Relaxed structures from a DFT study of the 180° domain wall on (11-20) in wurtzite Al0.833Gd0.167N

They can include metastable forms and reference structures, such as a clean host or a free molecule. Learned potentials proposed many of the starting structures, and made any amorphous part.

The alloy with the wall at one place (Al100Gd20N120), relaxed in r2SCAN+rVV10:
240
Lattice="10.2056 0 0 0 11.1873 0 -0.0972 2.9754 24.2518" pbc="T T T"
N 0.457 10.33 0.59
N 2.752 3.149 0.684
Gd 5.053 3.187 0.72
Al 2.325 10.469 0.737
N 7.891 3.112 0.843
Al 9.905 3.166 0.818
N 0.227 4.941 0.809
Al 10.001 8.639 0.766
N 3.004 8.728 0.825
N 5.421 10.526 0.828
Al 2.18 4.964 0.915
Al 7.499 4.989 0.883
N 5.627 5.301 0.937
Al 4.873 8.723 0.859
Al 7.366 10.607 0.902
N 8.109 8.89 1.216
N 0.488 7.569 2.117
Al 4.684 0.31 2.325
N 2.745 0.397 2.282
N 7.904 0.463 2.311
Al 2.289 2.288 2.339
Al 2.332 7.688 2.259
Gd 10.124 0.381 2.361
N 0.419 2.542 2.433
N 8.058 5.934 2.449
Al 9.964 5.867 2.388
Al 4.854 5.96 2.437
N 5.43 7.792 2.399
Al 7.386 2.212 2.468
N 2.927 5.845 2.465
Al 7.348 7.746 2.518
N 5.479 2.009 2.575
N 2.773 8.709 3.814
N 5.492 4.889 3.88
Al 4.691 8.645 3.896
N 4.86 10.55 3.949
N 2.921 3.064 3.986
Al 4.849 3.084 3.968
N 8.045 3.154 4.026
Al 2.311 4.889 4.035
Al 7.414 4.963 4
Gd 10.047 8.648 4.002
Al 2.496 10.626 4.036
Al 9.981 3.229 4.067
N 0.371 5.071 4.072
N 7.813 8.533 4.124
Gd 7.159 10.646 4.181
N 0.588 10.713 4.297
N 5.336 7.548 5.378
N 5.466 2.211 5.5
Al 4.907 5.704 5.462
Al 4.723 11.65 5.509
Al 2.305 2.228 5.644
Al 7.443 2.287 5.649
N 7.981 5.85 5.613
Al 7.373 7.635 5.638
N 0.418 2.311 5.66
N 3.012 5.531 5.678
Al 9.872 5.854 5.7
Al 10.09 11.65 5.734
Gd 2.378 7.674 5.772
N 2.866 11.569 5.785
N 8.248 11.768 5.797
N 0.166 7.635 5.96
N 5.819 10.779 6.692
Al 4.86 3.156 7.035
N 5.607 4.86 6.958
N 8.069 3.185 7.192
N 0.281 4.928 7.233
Al 2.153 4.856 7.238
Al 7.462 4.976 7.234
Gd 5.075 8.815 7.177
Al 7.609 10.724 7.205
N 2.906 3.102 7.293
Al 9.938 3.134 7.253
N 7.875 8.758 7.254
N 0.242 10.616 7.344
Al 9.816 8.746 7.361
Al 2.154 10.658 7.393
N 2.827 8.914 7.595
N 5.571 2.304 8.466
Gd 4.644 6.069 8.6
Al 7.429 2.313 8.714
Gd 4.997 11.469 8.686
Al 2.225 2.18 8.844
N 2.315 6.009 8.821
N 8.073 5.988 8.786
Al 10.134 5.983 8.82
N 0.29 2.232 8.861
Al 7.518 7.8 8.934
N 7.904 11.599 8.889
Al 9.906 11.606 8.887
N 0.129 7.898 8.96
Al 2.045 7.909 8.967
N 2.688 11.577 8.952
N 5.636 7.928 9.1
N 7.494 3.363 10.276
Gd 5.133 3.149 10.425
Al 8.223 5.055 10.446
Al 0.494 3.183 10.537
N 2.41 3.163 10.52
N 10.161 5.003 10.528
N 4.48 5.179 10.506
Al 8.042 10.566 10.539
N 9.956 10.667 10.521
Al 2.622 5.106 10.557
Al 0.283 8.834 10.617
N 2.201 8.792 10.619
N 7.594 8.757 10.584
Al 2.911 10.547 10.57
Al 5.596 8.841 10.692
N 4.811 10.494 10.686
Gd 8.1 2.211 12.057
N 7.816 5.936 12.117
Al 8.16 7.832 12.113
N 7.26 11.349 12.056
Al 0.447 11.475 12.067
N 2.308 11.451 12.117
N 4.653 1.92 12.193
Al 2.749 2.131 12.186
N 0.165 2.227 12.184
Al 0.322 5.991 12.165
N 2.246 6.031 12.191
Gd 5.518 6.084 12.156
N 10.036 7.824 12.164
Al 2.843 7.896 12.154
N 4.711 8.105 12.177
Al 5.377 11.409 12.178
N 9.832 10.439 13.433
N 7.269 8.773 13.51
Al 7.936 10.521 13.576
Al 0.425 8.724 13.721
Al 2.951 10.637 13.712
N 2.415 3.2 13.823
Al 0.475 3.264 13.82
Al 8.151 5.006 13.798
Al 2.813 5.094 13.788
N 10.067 5.075 13.795
N 2.341 8.785 13.805
Al 5.378 8.823 13.755
N 4.872 10.633 13.834
Gd 5.27 3.091 13.946
N 7.515 3.251 13.895
N 4.647 5.185 13.945
N 2.305 11.689 15.112
Al 2.913 7.735 15.34
N 4.949 7.806 15.347
N 10.121 7.84 15.346
N 7.57 11.524 15.311
Gd 0.094 11.574 15.29
N 9.898 2.572 15.415
N 7.317 5.725 15.365
N 2.291 5.931 15.403
Al 5.403 5.944 15.43
Al 0.406 5.987 15.411
Gd 7.894 7.853 15.413
Al 5.527 11.453 15.41
Al 2.864 2.237 15.479
Al 8.013 2.369 15.458
N 4.777 1.993 15.85
N 4.977 10.415 16.819
N 2.216 8.416 16.93
N 2.237 3.228 17
N 7.365 3.225 17.039
Al 0.337 3.304 17.019
Al 2.883 5.037 16.991
N 4.808 5.035 16.972
Al 7.988 5.016 16.994
N 9.925 5.123 17.019
Al 0.366 8.623 17.044
Al 5.448 8.668 16.993
Gd 2.773 10.553 16.968
Al 5.425 3.264 17.115
Al 8.038 10.639 17.067
N 10.032 10.476 17.265
N 7.345 8.888 17.355
N 4.721 7.635 18.357
N 7.571 11.804 18.399
Al 5.423 5.916 18.543
Al 2.849 7.686 18.499
N 9.978 2.337 18.606
Al 8.055 2.386 18.594
Al 0.34 5.943 18.64
N 2.257 5.878 18.632
N 7.372 5.949 18.564
N 9.974 7.763 18.64
Gd 5.338 11.772 18.556
Al 2.829 2.455 18.661
N 4.696 2.7 18.72
Al 8.058 7.742 18.691
Al 0.426 11.676 18.693
N 2.336 11.833 18.775
N 2.346 8.866 19.947
Al 0.423 8.775 20.147
Al 0.328 3.239 20.216
N 7.368 3.283 20.181
Al 2.877 5.013 20.223
Al 7.979 5.073 20.191
N 9.888 5.054 20.214
N 4.836 5.191 20.225
Gd 8.095 10.641 20.204
N 2.227 3.237 20.252
Al 5.423 3.354 20.278
N 7.583 8.464 20.319
Gd 5.341 8.631 20.256
N 0.116 10.683 20.29
Al 2.757 10.755 20.277
N 4.661 10.733 20.41
N 7.156 11.939 21.704
N 2.138 5.694 21.806
Al 0.285 5.884 21.846
Al 5.304 11.742 21.81
Al 2.875 13.516 21.806
N 4.767 13.532 21.79
N 9.907 13.483 21.77
Al 7.963 13.599 21.783
Al 5.503 5.901 21.856
N 7.445 5.89 21.851
Al 8.127 7.694 21.895
N -0.073 7.827 21.863
Al 0.424 11.668 21.9
N 2.324 11.673 21.926
Gd 2.671 7.826 21.967
N 4.895 7.631 22.234
N 4.767 4.857 23.194
Al 0.36 3.203 23.325
N 9.904 10.726 23.341
N 2.285 3.205 23.363
Al 5.428 3.166 23.353
N 7.369 3.226 23.412
Al 2.855 4.958 23.352
Al 7.983 5.008 23.448
N 7.47 8.601 23.372
N 4.97 10.714 23.424
N 9.895 5.016 23.478
Al 5.518 8.838 23.468
Al 0.26 8.954 23.471
Al 2.938 10.755 23.464
Gd 7.629 10.808 23.524
N 2.17 9.098 23.706

The alloy with the wall at one place (Al100Gd20N120), relaxed in r2SCAN+rVV10:
240
Lattice="10.2056 0 0 0 11.1873 0 -0.0972 2.9754 24.2518" pbc="T T T"
N 0.46 10.33 0.593
N 2.752 3.152 0.693
Gd 5.05 3.188 0.738
Al 2.328 10.472 0.741
N 7.89 3.116 0.846
Al 9.906 3.17 0.82
N 0.228 4.944 0.812
Al 10.002 8.64 0.769
N 3.004 8.73 0.826
N 5.421 10.529 0.836
Al 2.181 4.967 0.919
Al 7.497 4.991 0.884
N 5.624 5.303 0.941
Al 4.872 8.725 0.86
Al 7.366 10.608 0.904
N 8.11 8.894 1.218
N 0.49 7.57 2.119
Al 4.688 0.31 2.336
N 2.75 0.398 2.289
N 7.908 0.465 2.308
Al 2.293 2.29 2.347
Al 2.333 7.691 2.261
Gd 10.127 0.386 2.359
N 0.424 2.544 2.43
N 8.058 5.936 2.446
Al 9.965 5.868 2.392
Al 4.854 5.961 2.443
N 5.431 7.793 2.397
Al 7.387 2.214 2.466
N 2.926 5.847 2.471
Al 7.349 7.747 2.518
N 5.483 2.008 2.592
N 2.778 8.717 3.813
N 5.491 4.891 3.887
Al 4.697 8.647 3.896
N 2.928 3.065 3.994
Al 4.852 3.086 3.985
N 8.046 3.153 4.014
Al 2.308 4.887 4.041
Al 7.416 4.965 3.993
Gd 10.047 8.651 4
Al 2.49 10.632 4.039
N 4.875 10.55 3.962
Al 9.984 3.229 4.058
N 0.372 5.066 4.075
N 7.815 8.533 4.122
Gd 7.171 10.646 4.172
N 0.585 10.719 4.294
N 5.342 7.547 5.371
N 5.468 2.207 5.523
Al 4.884 5.712 5.467
Al 4.728 11.645 5.521
N 0.43 2.317 5.645
Al 7.445 2.28 5.631
N 8 5.853 5.596
Al 7.377 7.635 5.636
Al 2.319 2.239 5.658
N 2.996 5.524 5.682
Al 9.897 5.848 5.71
Al 10.086 11.651 5.736
Gd 2.382 7.671 5.766
N 2.868 11.576 5.78
N 8.242 11.762 5.8
N 0.175 7.628 5.945
N 5.798 10.793 6.744
N 5.596 4.872 6.945
Al 4.909 3.143 7.077
N 8.067 3.196 7.14
Al 9.931 3.143 7.214
Al 7.454 4.969 7.174
Gd 5.051 8.809 7.173
N 7.891 8.754 7.244
Al 7.603 10.716 7.212
N 2.931 3.092 7.345
Al 2.218 4.879 7.303
N 0.308 4.952 7.295
N 0.243 10.59 7.322
Al 9.856 8.729 7.354
Al 2.149 10.661 7.365
N 2.817 8.927 7.577
N 5.672 2.352 8.557
Al 7.533 2.307 8.72
N 7.979 6.031 8.744
Gd 4.947 11.515 8.702
N 0.221 2.166 8.769
Al 2.077 2.186 8.839
Gd 4.884 5.964 8.757
Al 9.925 5.994 8.839
N 2.582 5.96 8.896
Al 7.477 7.87 8.927
N 7.937 11.539 8.908
Al 9.888 11.521 8.896
N 2.666 11.607 8.938
N 0.238 7.852 8.952
Al 2.152 7.876 8.996
N 5.624 8.002 9.136
N 8.218 3.336 10.128
Gd 4.595 3.094 10.331
Al 10.101 3.215 10.379
N 5.738 4.899 10.428
Al 7.579 5.071 10.361
N 2.25 3.178 10.506
N 0.133 5.137 10.514
Al 2.009 5.097 10.539
N 8.043 8.748 10.495
Al 7.368 10.533 10.495
N 0.311 10.585 10.452
Al 2.207 10.615 10.496
N 2.836 8.764 10.56
Al 4.78 8.834 10.577
Al 9.92 8.757 10.552
N 5.479 10.544 10.639
N 5.387 1.993 11.979
Gd 7.661 2.291 12
Al 7.319 7.943 12.036
N 8.037 11.344 11.986
Al 9.91 11.43 12.004
N 2.79 11.561 12.041
Al 2.05 2.15 12.135
N 2.666 5.93 12.104
N 7.858 6.045 12.133
Al 9.833 6.052 12.112
N 0.311 7.801 12.091
Al 2.24 7.785 12.093
N 5.392 8.093 12.123
Al 4.785 11.479 12.073
N 0.108 2.174 12.181
Gd 5.026 5.988 12.181
N 7.326 8.91 13.633
N 9.951 10.392 13.551
Al 8.038 10.565 13.646
Al 2.911 10.624 13.716
N 2.297 3.165 13.798
Al 0.304 3.296 13.828
Al 2.769 5.026 13.817
N 9.957 5.109 13.784
Al 0.454 8.711 13.759
N 2.398 8.756 13.771
Al 5.431 8.896 13.78
N 4.846 10.687 13.799
Gd 5.182 2.992 13.933
Al 8.015 5.029 13.867
N 7.425 3.291 13.974
N 4.611 5.058 14.098
N 2.298 11.679 15.114
Al 2.927 7.722 15.321
N 4.942 7.801 15.325
Gd 0.102 11.62 15.325
N 7.569 11.568 15.324
N 9.846 2.614 15.443
N 7.284 5.761 15.433
N 2.252 5.919 15.392
Al 0.372 5.984 15.408
N 10.139 7.829 15.355
Gd 7.921 7.866 15.435
Al 5.525 11.458 15.399
Al 2.815 2.233 15.493
Al 7.967 2.392 15.49
Al 5.393 5.933 15.481
N 4.736 1.973 15.893
N 4.981 10.402 16.792
N 2.226 8.413 16.916
N 2.211 3.234 17.006
Al 0.31 3.324 17.038
Al 2.864 5.043 17
Al 7.967 5.027 17.033
N 4.781 5.051 17.025
N 9.904 5.138 17.035
Al 0.375 8.625 17.048
Al 5.449 8.66 16.985
Gd 2.781 10.55 16.971
N 7.335 3.241 17.079
Al 5.396 3.279 17.13
Al 8.035 10.649 17.075
N 10.03 10.478 17.272
N 7.343 8.897 17.365
N 4.719 7.648 18.364
N 7.561 11.811 18.406
Al 2.848 7.693 18.498
Gd 5.329 11.781 18.53
N 9.964 2.342 18.617
Al 8.039 2.395 18.614
N 2.245 5.887 18.64
Al 5.413 5.927 18.574
N 7.362 5.964 18.596
N 9.971 7.774 18.644
Al 2.818 2.46 18.67
N 4.681 2.703 18.738
Al 0.33 5.955 18.651
Al 8.055 7.753 18.704
Al 0.421 11.68 18.701
N 2.328 11.838 18.772
N 2.343 8.878 19.942
Al 0.319 3.244 20.226
N 7.359 3.291 20.2
Al 2.869 5.018 20.231
Al 7.972 5.08 20.209
N 9.882 5.061 20.225
N 4.826 5.196 20.245
Al 0.418 8.786 20.151
Gd 8.088 10.653 20.211
N 2.217 3.243 20.26
Al 5.414 3.359 20.291
N 7.582 8.477 20.33
Gd 5.34 8.648 20.259
N 0.11 10.69 20.296
Al 2.757 10.766 20.276
N 4.662 10.752 20.398
N 7.153 11.946 21.715
N 2.134 5.701 21.815
Al 5.302 11.75 21.809
Al 2.871 13.522 21.813
N 4.761 13.539 21.802
N 9.902 13.488 21.779
Al 7.96 13.605 21.795
Al 0.282 5.89 21.854
Al 5.498 5.911 21.869
N 7.44 5.9 21.864
Al 8.124 7.702 21.902
N -0.074 7.833 21.867
Al 0.421 11.672 21.905
N 2.322 11.677 21.928
Gd 2.667 7.834 21.964
N 4.89 7.642 22.233
N 4.766 4.866 23.208
Al 0.36 3.207 23.331
N 9.903 10.729 23.345
N 2.284 3.212 23.369
Al 5.424 3.173 23.363
N 7.365 3.233 23.42
Al 2.855 4.965 23.36
N 7.466 8.606 23.377
N 4.967 10.717 23.423
Al 7.98 5.014 23.456
N 9.893 5.02 23.483
Al 5.514 8.842 23.472
Al 0.261 8.958 23.476
Al 2.937 10.758 23.466
Gd 7.627 10.81 23.529
N 2.171 9.1 23.708

The alloy with the wall at one place (Al100Gd20N120), relaxed in r2SCAN+rVV10:
240
Lattice="10.2056 0 0 0 11.1873 0 -0.0972 2.9754 24.2518" pbc="T T T"
N 0.459 10.326 0.592
N 2.75 3.147 0.695
Gd 5.047 3.18 0.738
Al 2.327 10.468 0.741
Al 9.905 3.168 0.823
N 0.227 4.941 0.813
Al 10.001 8.636 0.766
N 3 8.726 0.826
N 5.416 10.525 0.839
N 7.888 3.111 0.852
Al 2.18 4.963 0.92
Al 7.49 4.985 0.894
N 5.617 5.295 0.949
Al 4.868 8.719 0.864
Al 7.361 10.602 0.905
N 8.107 8.888 1.219
N 0.486 7.565 2.117
Al 4.684 0.306 2.342
N 2.747 0.394 2.291
N 7.902 0.461 2.309
Al 2.29 2.287 2.35
Al 2.329 7.688 2.263
Gd 10.121 0.385 2.352
N 0.421 2.543 2.433
Al 9.961 5.864 2.392
Al 4.846 5.957 2.449
N 5.424 7.789 2.403
Al 7.381 2.209 2.471
N 2.92 5.843 2.474
N 8.054 5.932 2.452
Al 7.342 7.742 2.519
N 5.477 2.005 2.599
N 2.771 8.716 3.816
N 5.484 4.889 3.894
Al 4.691 8.646 3.903
N 2.921 3.062 3.999
Al 4.846 3.082 3.993
N 8.038 3.149 4.019
Al 2.3 4.885 4.044
Al 7.409 4.962 3.998
Gd 10.039 8.649 3.994
N 4.876 10.548 3.97
Al 2.477 10.63 4.04
Al 9.977 3.226 4.06
N 0.365 5.062 4.075
N 7.806 8.53 4.123
Gd 7.169 10.643 4.173
N 0.572 10.719 4.288
N 5.331 7.55 5.384
N 5.458 2.203 5.535
Al 4.874 5.712 5.472
Al 4.719 11.638 5.533
N 0.42 2.314 5.646
Al 7.434 2.277 5.635
N 7.992 5.851 5.599
Al 7.365 7.634 5.637
Al 2.309 2.235 5.661
N 2.986 5.526 5.683
Al 9.891 5.848 5.707
Al 10.075 11.648 5.734
Gd 2.377 7.675 5.773
N 2.857 11.571 5.778
N 8.229 11.758 5.81
N 0.168 7.628 5.937
N 5.78 10.793 6.772
N 5.586 4.868 6.946
Al 4.892 3.143 7.085
N 8.057 3.193 7.141
Al 9.924 3.143 7.214
Al 7.443 4.965 7.173
N 7.879 8.748 7.246
Gd 5.044 8.804 7.199
Al 7.589 10.712 7.222
N 2.917 3.09 7.348
Al 2.213 4.879 7.304
N 0.3 4.953 7.293
Al 9.852 8.724 7.348
N 0.236 10.587 7.312
Al 2.145 10.66 7.368
N 2.813 8.926 7.592
N 5.652 2.38 8.585
Al 7.517 2.314 8.718
Gd 4.948 11.526 8.732
N 0.207 2.168 8.771
Gd 4.901 5.95 8.773
N 7.945 6.017 8.754
Al 9.896 5.983 8.833
Al 2.066 2.187 8.852
N 2.599 5.951 8.902
N 0.249 7.833 8.935
Al 7.462 7.862 8.926
N 7.924 11.546 8.921
Al 9.881 11.524 8.88
N 2.667 11.61 8.936
Al 2.167 7.867 9.015
N 5.609 7.996 9.173
N 8.185 3.327 10.139
Gd 4.576 3.105 10.37
Al 10.074 3.202 10.387
Al 7.556 5.074 10.403
N 0.304 10.588 10.409
N 2.233 3.173 10.522
N 5.701 4.939 10.516
N 0.106 5.116 10.485
Al 1.971 5.088 10.513
N 8.05 8.738 10.462
Al 9.919 8.753 10.507
Al 7.388 10.515 10.507
Al 2.21 10.617 10.491
N 2.851 8.747 10.601
Al 4.83 8.847 10.635
N 5.493 10.564 10.667
N 5.371 1.973 12.009
Gd 7.585 2.241 11.956
Al 9.92 11.405 11.998
N 2.817 11.559 12.048
N 2.529 5.94 12.114
N 7.918 6.021 12.138
Al 9.849 5.996 12.118
Gd 4.802 6.104 12.141
N 0.27 7.785 12.068
Al 7.406 7.919 12.055
N 8.07 11.292 12.051
Al 4.758 11.457 12.132
N 0.07 2.18 12.208
Al 2.03 2.19 12.207
Al 2.155 7.83 12.155
N 5.543 8.161 12.218
N 0.402 10.388 13.36
N 8.031 8.883 13.508
Al 9.912 8.712 13.592
Al 2.238 10.573 13.572
Al 7.33 10.59 13.589
N 2.646 3.168 13.74
Al 2.085 4.968 13.692
N 0.155 5.081 13.724
N 2.896 8.739 13.715
Al 9.777 3.312 13.804
Al 7.369 5.118 13.795
Al 4.822 8.872 13.777
N 5.415 10.673 13.755
Gd 4.989 3.074 13.858
N 7.803 3.311 13.912
N 5.481 5.163 13.912
N 2.241 11.694 15.076
Gd -0.041 11.556 15.212
N 2.302 5.901 15.348
Al 2.929 7.684 15.342
N 10.073 7.851 15.333
Al 2.786 2.228 15.445
Al 0.349 6.02 15.421
N 4.991 7.803 15.388
Al 5.535 11.504 15.441
N 7.571 11.571 15.371
Al 7.956 2.383 15.549
N 9.847 2.547 15.498
N 7.417 5.832 15.53
Al 5.496 5.978 15.526
Gd 7.802 7.949 15.476
N 4.779 2.013 15.839
N 4.912 10.426 16.775
N 2.204 8.397 16.9
Gd 2.706 10.565 16.91
N 2.232 3.224 16.987
Al 0.337 3.3 17.038
Al 2.866 5.035 16.97
N 4.786 5.047 16.979
N 9.954 5.121 17.044
Al 0.35 8.623 17.018
Al 5.411 8.701 17.034
Al 5.406 3.279 17.113
N 7.337 3.271 17.086
Al 8.031 5.044 17.066
Al 8.038 10.677 17.113
N 10.033 10.494 17.241
N 7.299 8.962 17.454
N 4.704 7.642 18.379
N 7.539 11.845 18.417
Al 2.834 7.696 18.495
Gd 5.297 11.766 18.539
N 9.968 2.347 18.627
Al 8.039 2.412 18.625
N 2.257 5.882 18.629
Al 5.412 5.921 18.565
N 7.365 5.97 18.615
N 9.965 7.775 18.633
Al 2.822 2.458 18.657
N 4.688 2.702 18.723
Al 0.346 5.953 18.655
Al 8.051 7.761 18.729
Al 0.422 11.689 18.688
N 2.337 11.832 18.759
N 2.328 8.873 19.939
Al 0.408 8.787 20.147
Al 0.323 3.245 20.228
N 7.361 3.299 20.208
Al 2.873 5.015 20.225
Al 7.974 5.086 20.224
N 9.886 5.064 20.228
N 4.828 5.19 20.237
Gd 8.076 10.656 20.203
N 2.222 3.239 20.252
Al 5.416 3.354 20.285
Gd 5.351 8.635 20.27
N 0.1 10.694 20.282
Al 2.752 10.756 20.266
N 7.592 8.476 20.359
N 4.658 10.734 20.41
N 7.152 11.943 21.716
N 2.137 5.698 21.811
Al 5.301 11.743 21.813
Al 2.87 13.516 21.807
N 4.761 13.532 21.797
N 9.903 13.487 21.78
Al 7.959 13.603 21.798
Al 0.285 5.888 21.858
Al 5.497 5.904 21.87
N 7.439 5.897 21.876
Al 8.129 7.697 21.922
N -0.071 7.83 21.872
Al 0.417 11.669 21.897
N 2.319 11.671 21.921
Gd 2.664 7.833 21.959
N 4.887 7.634 22.241
N 4.764 4.858 23.206
Al 0.36 3.203 23.33
N 9.903 10.726 23.341
N 2.284 3.206 23.366
Al 5.422 3.166 23.361
N 7.363 3.227 23.424
Al 2.854 4.96 23.358
N 7.463 8.601 23.392
N 4.966 10.713 23.428
Al 7.979 5.008 23.463
N 9.893 5.016 23.487
Al 5.51 8.836 23.48
Al 0.263 8.956 23.477
Al 2.934 10.755 23.464
Gd 7.628 10.804 23.528
N 2.172 9.095 23.709
